Relaxed structures from a DFT study of Se on Pt's site at the intrinsic stacking fault on (111) in Pt (Fm-3m)

They can include metastable forms and reference structures, such as a clean host or a free molecule. Learned potentials proposed many of the starting structures, and made any amorphous part.

A guest at one site (Pt131Se), relaxed in r2SCAN:
132
Lattice="8.3613 -4.8274 0 0 9.6548 0 0 0 25.1164" pbc="T T T"
Pt 5.502 -3.17 2.219
Pt 8.291 -3.166 2.209
Pt 1.328 -0.76 2.212
Pt 4.106 -0.76 2.216
Pt 6.889 -0.756 2.213
Pt 2.72 1.659 2.211
Pt 5.504 1.658 2.211
Pt 8.29 1.655 2.212
Pt 1.321 4.069 2.215
Pt 4.113 4.071 2.216
Pt 6.905 4.074 2.209
Pt 2.716 6.473 2.211
Pt 6.958 -4.005 4.487
Pt 2.777 -1.601 4.487
Pt 5.553 -1.59 4.496
Pt 8.336 -1.593 4.477
Pt 1.382 0.821 4.473
Pt 4.176 0.832 4.486
Pt 6.957 0.819 4.487
Pt 2.786 3.234 4.488
Pt 5.585 3.243 4.473
Pt 8.36 3.228 4.485
Pt 1.387 5.634 4.488
Pt 4.174 5.648 4.499
Pt 1.523 2.368 6.746
Pt 4.318 -2.48 6.799
Pt 7.1 -2.489 6.777
Pt 0.138 -0.076 6.767
Pt 5.709 -0.068 6.786
Pt 2.914 -0.043 6.752
Pt 7.114 2.325 6.774
Pt 4.336 2.361 6.789
Pt 0.14 4.738 6.779
Pt 2.946 4.744 6.793
Pt 5.721 4.75 6.787
Pt 1.532 7.137 6.761
Pt 6.099 -3.503 9.101
Pt 4.726 -1.09 9.134
Pt 7.487 -1.1 9.101
Se 3.053 0.876 9.101
Pt 0.514 1.342 9.068
Pt 6.084 1.332 9.098
Pt 1.933 3.728 9.104
Pt 4.697 3.722 9.101
Pt 7.457 3.724 9.086
Pt 0.505 6.117 9.101
Pt 3.318 6.114 9.116
Pt 1.841 8.432 9.101
Pt 7.876 -4.535 11.403
Pt 3.686 -2.125 11.436
Pt 6.478 -2.13 11.425
Pt 7.854 0.284 11.423
Pt 0.908 2.703 11.416
Pt 3.698 2.729 11.413
Pt 6.457 2.717 11.409
Pt 2.278 5.117 11.429
Pt 5.074 5.123 11.415
Pt 0.875 7.516 11.442
Pt 2.327 0.296 11.45
Pt 5.111 0.297 11.456
Pt 5.236 -3.011 13.716
Pt 8.03 -3.02 13.706
Pt 1.047 -0.603 13.716
Pt 3.842 -0.599 13.729
Pt 6.635 -0.611 13.725
Pt 2.454 1.826 13.716
Pt 5.23 1.823 13.714
Pt 8.008 1.811 13.714
Pt 1.052 4.228 13.715
Pt 6.626 4.232 13.703
Pt 3.838 4.251 13.729
Pt 2.438 6.647 13.717
Pt 6.687 -3.854 15.984
Pt 2.5 -1.437 15.99
Pt 5.296 -1.437 15.994
Pt 8.085 -1.447 15.989
Pt 1.111 0.969 15.986
Pt 3.898 0.978 15.991
Pt 6.686 0.971 15.988
Pt 2.506 3.388 15.992
Pt 5.292 3.391 15.986
Pt 8.07 3.382 15.991
Pt 1.111 5.8 15.99
Pt 3.898 5.81 15.993
Pt 8.117 -4.683 18.256
Pt 3.936 -2.271 18.255
Pt 6.725 -2.27 18.257
Pt 2.543 0.145 18.258
Pt 5.33 0.144 18.26
Pt 8.117 0.143 18.257
Pt 1.151 2.557 18.258
Pt 3.938 2.56 18.258
Pt 6.722 2.557 18.258
Pt 2.544 4.971 18.26
Pt 5.332 4.972 18.258
Pt 1.149 7.385 18.258
Pt 5.373 -3.099 20.525
Pt 8.161 -3.099 20.526
Pt 1.192 -0.685 20.525
Pt 3.979 -0.688 20.525
Pt 6.768 -0.686 20.525
Pt 2.587 1.728 20.526
Pt 5.374 1.727 20.524
Pt 8.161 1.728 20.524
Pt 1.193 4.142 20.527
Pt 3.98 4.141 20.527
Pt 6.767 4.142 20.526
Pt 2.586 6.555 20.526
Pt 6.813 -3.931 22.793
Pt 2.633 -1.517 22.794
Pt 5.419 -1.516 22.793
Pt 8.205 -1.516 22.794
Pt 1.237 0.895 22.794
Pt 4.025 0.898 22.793
Pt 6.813 0.898 22.792
Pt 2.631 3.311 22.794
Pt 5.419 3.311 22.792
Pt 8.206 3.31 22.793
Pt 1.238 5.725 22.794
Pt 4.026 5.725 22.793
Pt 8.249 -4.761 25.064
Pt 4.069 -2.346 25.062
Pt 6.855 -2.345 25.062
Pt 2.677 0.068 25.06
Pt 5.461 0.068 25.061
Pt 8.249 0.067 25.062
Pt 1.282 2.481 25.059
Pt 4.07 2.484 25.061
Pt 6.856 2.482 25.059
Pt 2.676 4.893 25.061
Pt 5.462 4.897 25.061
Pt 1.282 7.308 25.061

A guest at one site (Pt131Se), relaxed in r2SCAN:
132
Lattice="8.3613 -4.8274 0 0 9.6548 0 0 0 25.1164" pbc="T T T"
Pt 5.557 -3.202 2.218
Pt 1.395 -0.796 2.237
Pt 4.18 -0.792 2.233
Pt 6.967 -0.807 2.23
Pt 0 1.609 2.242
Pt 2.805 1.626 2.218
Pt 5.581 1.619 2.231
Pt 1.395 4.021 2.23
Pt 4.182 4.036 2.233
Pt 6.968 4.032 2.237
Pt 0 6.421 2.212
Pt 2.781 6.446 2.231
Pt 6.979 -4.02 4.516
Pt 2.78 -1.589 4.51
Pt 5.579 -1.602 4.509
Pt 1.384 0.808 4.516
Pt 4.177 0.819 4.505
Pt 6.97 0.814 4.5
Pt 0 3.209 4.509
Pt 2.784 3.226 4.509
Pt 5.582 3.238 4.51
Pt 1.392 5.642 4.5
Pt 4.185 5.646 4.505
Pt 0 8.06 4.491
Pt 4.182 -2.401 6.779
Pt 6.967 -2.409 6.767
Pt 2.792 0.02 6.773
Pt 5.577 0.016 6.777
Pt 1.395 2.418 6.767
Pt 4.18 2.426 6.779
Pt 6.966 2.409 6.774
Pt 0 4.82 6.771
Pt 2.785 4.844 6.777
Pt 5.57 4.847 6.773
Pt 1.396 7.236 6.774
Se 0 9.445 7.223
Pt 5.58 -3.216 9.048
Pt 6.968 -0.806 9.047
Pt 0 1.628 9.046
Pt 2.782 1.612 9.048
Pt 1.394 4.021 9.047
Pt 4.197 -0.804 9.051
Pt 5.558 1.596 9.058
Pt 4.165 4.023 9.051
Pt 6.918 3.986 9.117
Pt 0 6.409 9.066
Pt 2.804 6.423 9.058
Pt 1.444 8.813 9.117
Pt 6.975 -4.023 11.37
Pt 5.586 -1.614 11.359
Pt 1.387 0.805 11.37
Pt 4.165 0.791 11.363
Pt 6.96 0.808 11.363
Pt 0 3.239 11.358
Pt 2.776 3.213 11.359
Pt 5.547 3.197 11.374
Pt 1.402 5.635 11.363
Pt 4.197 5.618 11.363
Pt 0 8.036 11.389
Pt 2.815 8.025 11.374
Pt 1.398 -0.807 13.696
Pt 4.188 -0.806 13.699
Pt 6.968 -0.81 13.694
Pt 0 1.605 13.691
Pt 2.792 1.606 13.693
Pt 5.578 1.602 13.699
Pt 1.394 4.017 13.694
Pt 4.175 4.022 13.699
Pt 6.964 4.02 13.696
Pt 0 6.432 13.696
Pt 2.784 6.429 13.699
Pt 5.571 6.433 13.693
Pt 5.573 -1.611 15.993
Pt 1.395 0.803 15.989
Pt 4.181 0.806 15.994
Pt 6.97 0.8 15.993
Pt 0 3.214 15.99
Pt 2.789 3.216 15.993
Pt 5.576 3.218 15.993
Pt 1.392 5.627 15.993
Pt 4.181 5.633 15.994
Pt 6.967 5.631 15.989
Pt 0 8.043 15.99
Pt 2.786 8.045 15.993
Pt 4.181 -2.414 18.256
Pt 6.969 -2.415 18.255
Pt 0 -0.001 18.256
Pt 2.786 -0.001 18.256
Pt 5.574 0 18.254
Pt 1.393 2.412 18.255
Pt 4.181 2.414 18.256
Pt 6.969 2.414 18.256
Pt 0 4.827 18.255
Pt 2.788 4.827 18.254
Pt 5.576 4.827 18.256
Pt 1.394 7.241 18.256
Pt 5.575 -3.218 20.524
Pt 1.394 -0.805 20.528
Pt 4.181 -0.805 20.523
Pt 6.968 -0.804 20.522
Pt 0 1.61 20.527
Pt 2.787 1.609 20.524
Pt 5.574 1.609 20.523
Pt 1.394 4.024 20.522
Pt 4.181 4.023 20.523
Pt 6.968 4.023 20.528
Pt 0 6.437 20.524
Pt 2.788 6.437 20.523
Pt 6.969 -4.022 22.801
Pt 2.79 -1.609 22.801
Pt 5.577 -1.608 22.797
Pt 1.393 0.806 22.801
Pt 4.179 0.804 22.797
Pt 6.967 0.808 22.796
Pt 0 3.221 22.8
Pt 2.785 3.219 22.797
Pt 5.572 3.218 22.801
Pt 1.395 5.635 22.796
Pt 4.183 5.631 22.797
Pt 0 8.047 22.8
Pt 4.175 -2.406 25.067
Pt 6.968 -2.414 25.074
Pt 0 0.003 25.08
Pt 2.786 0.005 25.074
Pt 5.575 0.004 25.071
Pt 1.395 2.414 25.074
Pt 4.187 2.421 25.067
Pt 6.971 2.417 25.072
Pt 0 4.822 25.064
Pt 2.787 4.831 25.071
Pt 5.576 4.833 25.074
Pt 1.392 7.245 25.072

A guest at one site (Pt131Se), relaxed in r2SCAN:
132
Lattice="8.3613 -4.8274 0 0 9.6548 0 0 0 25.1164" pbc="T T T"
Pt 5.569 -3.208 2.236
Pt 8.35 -3.201 2.224
Pt 4.196 -0.831 2.232
Pt 6.974 -0.798 2.236
Pt 5.585 1.627 2.224
Pt 1.398 4.016 2.228
Pt 4.176 4.016 2.228
Pt 6.961 4.029 2.236
Pt 0.005 6.447 2.236
Pt 2.787 6.414 2.231
Pt 1.378 8.824 2.232
Se 2.787 1.264 2.555
Pt 5.587 -1.624 4.528
Pt 6.973 0.804 4.517
Pt 0.009 3.219 4.51
Pt 2.787 3.233 4.51
Pt 5.565 3.219 4.51
Pt 8.348 3.204 4.528
Pt 1.391 5.621 4.517
Pt 4.182 5.621 4.517
Pt 6.962 5.631 4.517
Pt 2.787 8.01 4.539
Pt 1.366 0.783 4.562
Pt 4.208 0.783 4.562
Pt 6.978 -2.419 6.798
Pt 2.787 -0.014 6.823
Pt 5.581 -0.011 6.804
Pt 8.359 -0.004 6.796
Pt 1.398 2.417 6.803
Pt 4.176 2.417 6.803
Pt 6.957 2.408 6.798
Pt 2.787 4.836 6.806
Pt 5.577 4.823 6.796
Pt 8.354 4.816 6.804
Pt 1.387 7.232 6.803
Pt 4.187 7.232 6.803
Pt 4.189 -0.809 9.072
Pt 6.983 -0.819 9.074
Pt 0.001 1.596 9.066
Pt 2.787 1.605 9.074
Pt 5.573 1.596 9.066
Pt 8.358 1.603 9.064
Pt 1.397 4.022 9.067
Pt 4.176 4.022 9.067
Pt 6.952 4.008 9.074
Pt 2.787 6.446 9.074
Pt 5.577 6.43 9.064
Pt 1.384 8.846 9.072
Pt 5.578 -1.618 11.363
Pt 1.393 0.796 11.369
Pt 4.181 0.796 11.369
Pt 6.969 0.794 11.362
Pt 0.006 3.206 11.369
Pt 2.787 3.211 11.368
Pt 5.567 3.206 11.369
Pt 8.357 3.209 11.363
Pt 1.394 5.625 11.363
Pt 4.18 5.625 11.363
Pt 6.966 5.621 11.362
Pt 2.787 8.04 11.366
Pt 4.179 -0.807 13.693
Pt 6.964 -0.804 13.691
Pt -0.001 1.609 13.694
Pt 2.787 1.607 13.697
Pt 5.575 1.609 13.694
Pt 1.391 4.02 13.694
Pt 4.182 4.02 13.694
Pt 6.971 4.023 13.691
Pt 0 6.435 13.688
Pt 2.787 6.431 13.69
Pt 5.574 6.435 13.688
Pt 1.395 8.847 13.693
Pt 6.967 -4.023 15.986
Pt 2.787 -1.61 15.987
Pt 5.574 -1.61 15.986
Pt 1.392 0.803 15.993
Pt 4.182 0.803 15.993
Pt 6.968 0.804 15.986
Pt 0 3.218 15.988
Pt 2.787 3.218 15.993
Pt 5.574 3.218 15.988
Pt 1.394 5.631 15.986
Pt 4.18 5.631 15.986
Pt 0 8.045 15.986
Pt 4.181 -2.411 18.248
Pt 6.969 -2.414 18.249
Pt 6.966 2.413 18.249
Pt 0.002 4.829 18.249
Pt 5.572 4.829 18.249
Pt 1.392 7.244 18.248
Pt 2.787 0.002 18.254
Pt 5.576 0 18.253
Pt 1.394 2.415 18.255
Pt 4.18 2.415 18.255
Pt 2.787 4.829 18.253
Pt 8.359 4.828 18.253
Pt 5.573 -3.214 20.519
Pt 1.396 -0.801 20.521
Pt 4.178 -0.801 20.521
Pt 6.961 -0.796 20.515
Pt 0.001 1.615 20.522
Pt 2.787 1.613 20.528
Pt 5.573 1.615 20.522
Pt 1.393 4.024 20.524
Pt 4.181 4.024 20.524
Pt 6.974 4.031 20.515
Pt 0 6.441 20.519
Pt 2.787 6.431 20.513
Pt 6.966 -4.009 22.798
Pt 5.567 -1.598 22.797
Pt 8.344 -1.593 22.783
Pt 1.391 0.816 22.801
Pt 4.183 0.816 22.801
Pt 6.969 0.818 22.798
Pt 2.787 3.219 22.809
Pt 5.591 3.235 22.783
Pt 1.393 5.63 22.798
Pt 4.18 5.63 22.798
Pt 2.787 8.034 22.781
Pt 0.007 8.057 22.797
Pt 4.179 -2.41 25.066
Pt 6.968 -2.401 25.07
Pt 0.002 0.019 25.074
Pt 2.787 0.014 25.052
Pt 5.572 0.019 25.074
Pt 1.398 2.42 25.081
Pt 4.176 2.42 25.081
Pt 6.967 2.427 25.07
Pt 0.005 4.832 25.077
Pt 2.787 4.814 25.08
Pt 5.569 4.832 25.077
Pt 1.395 7.245 25.066

A guest at one site (Pt131Se), relaxed in r2SCAN:
132
Lattice="8.3613 -4.8274 0 0 9.6548 0 0 0 25.1164" pbc="T T T"
Se 0 9.325 0.293
Pt 5.583 -3.215 2.231
Pt 4.188 -0.803 2.238
Pt 6.967 -0.813 2.238
Pt 0 1.626 2.231
Pt 2.779 1.612 2.231
Pt 5.561 1.597 2.248
Pt 1.396 4.015 2.238
Pt 4.174 4.024 2.238
Pt 2.801 6.424 2.248
Pt 6.938 4.002 2.286
Pt 0 6.404 2.259
Pt 1.424 8.829 2.286
Pt 6.972 -4.019 4.53
Pt 5.573 -1.612 4.523
Pt 1.39 0.808 4.53
Pt 4.172 0.801 4.525
Pt 6.963 0.797 4.529
Pt 0 3.228 4.532
Pt 2.79 3.215 4.523
Pt 5.566 3.208 4.531
Pt 1.399 5.625 4.529
Pt 4.19 5.628 4.525
Pt 0 8.034 4.549
Pt 2.796 8.035 4.531
Pt 6.972 -2.414 6.798
Pt 2.787 -0.011 6.798
Pt 5.572 -0.005 6.797
Pt 1.391 2.413 6.798
Pt 4.167 2.401 6.807
Pt 6.96 2.41 6.804
Pt 0 4.836 6.806
Pt 2.79 4.822 6.797
Pt 5.575 4.816 6.798
Pt 1.402 7.237 6.804
Pt 4.195 7.228 6.807
Pt 0 9.652 6.804
Pt 4.182 -0.813 9.062
Pt 6.969 -0.809 9.063
Pt 0 1.605 9.066
Pt 2.78 1.599 9.068
Pt 5.571 1.603 9.063
Pt 1.394 4.019 9.063
Pt 4.18 4.015 9.062
Pt 6.968 4.017 9.067
Pt 0 6.435 9.067
Pt 2.791 6.43 9.063
Pt 5.582 6.427 9.068
Pt 1.394 8.844 9.067
Pt 5.576 -1.614 11.359
Pt 1.394 0.798 11.364
Pt 4.18 0.798 11.359
Pt 6.967 0.8 11.359
Pt 0 3.215 11.361
Pt 2.786 3.213 11.359
Pt 5.573 3.211 11.361
Pt 1.395 5.627 11.359
Pt 4.182 5.625 11.359
Pt 6.969 5.626 11.364
Pt 0 8.039 11.364
Pt 2.79 8.038 11.361
Pt 5.573 -3.218 13.687
Pt 1.395 -0.805 13.691
Pt 4.181 -0.804 13.686
Pt 6.968 -0.806 13.686
Pt 0 1.609 13.691
Pt 2.79 1.609 13.687
Pt 5.576 1.609 13.686
Pt 1.394 4.021 13.686
Pt 4.181 4.023 13.686
Pt 6.968 4.022 13.691
Pt 0 6.434 13.687
Pt 2.786 6.436 13.686
Pt 6.968 -4.021 15.986
Pt 2.788 -1.607 15.984
Pt 5.576 -1.607 15.982
Pt 1.394 0.807 15.986
Pt 4.18 0.806 15.982
Pt 6.968 0.807 15.981
Pt 0 3.219 15.984
Pt 2.786 3.22 15.982
Pt 5.574 3.22 15.984
Pt 1.394 5.635 15.981
Pt 4.182 5.633 15.982
Pt 0 8.048 15.985
Pt 4.174 -2.404 18.24
Pt 2.786 0.007 18.248
Pt 5.576 0.006 18.245
Pt 4.188 2.423 18.24
Pt 6.971 2.419 18.247
Pt 0 4.823 18.239
Pt 2.787 4.833 18.245
Pt 5.576 4.835 18.248
Pt 1.391 7.247 18.247
Pt 6.968 -2.411 18.25
Pt 0 0.005 18.254
Pt 1.394 2.416 18.25
Pt 5.557 -3.2 20.505
Pt 1.396 -0.792 20.523
Pt 4.183 -0.79 20.518
Pt 6.968 -0.804 20.519
Pt 0 1.612 20.53
Pt 2.805 1.627 20.505
Pt 5.581 1.622 20.518
Pt 1.394 4.023 20.519
Pt 4.179 4.038 20.518
Pt 6.966 4.035 20.523
Pt 0 6.426 20.502
Pt 2.781 6.449 20.518
Pt 6.974 -4.015 22.803
Pt 2.785 -1.588 22.796
Pt 5.58 -1.602 22.799
Pt 1.388 0.813 22.803
Pt 4.18 0.819 22.791
Pt 6.97 0.812 22.788
Pt 0 3.208 22.802
Pt 2.782 3.225 22.799
Pt 5.578 3.239 22.796
Pt 1.392 5.64 22.788
Pt 4.182 5.647 22.791
Pt 0 8.063 22.774
Pt 4.187 -2.404 25.073
Pt 6.972 -2.417 25.065
Pt 2.799 0.021 25.062
Pt 5.58 0.014 25.073
Pt 1.39 2.41 25.065
Pt 4.175 2.424 25.073
Pt 6.955 2.393 25.07
Pt 0 4.808 25.069
Pt 2.782 4.841 25.073
Pt 5.564 4.848 25.062
Pt 1.407 7.221 25.07
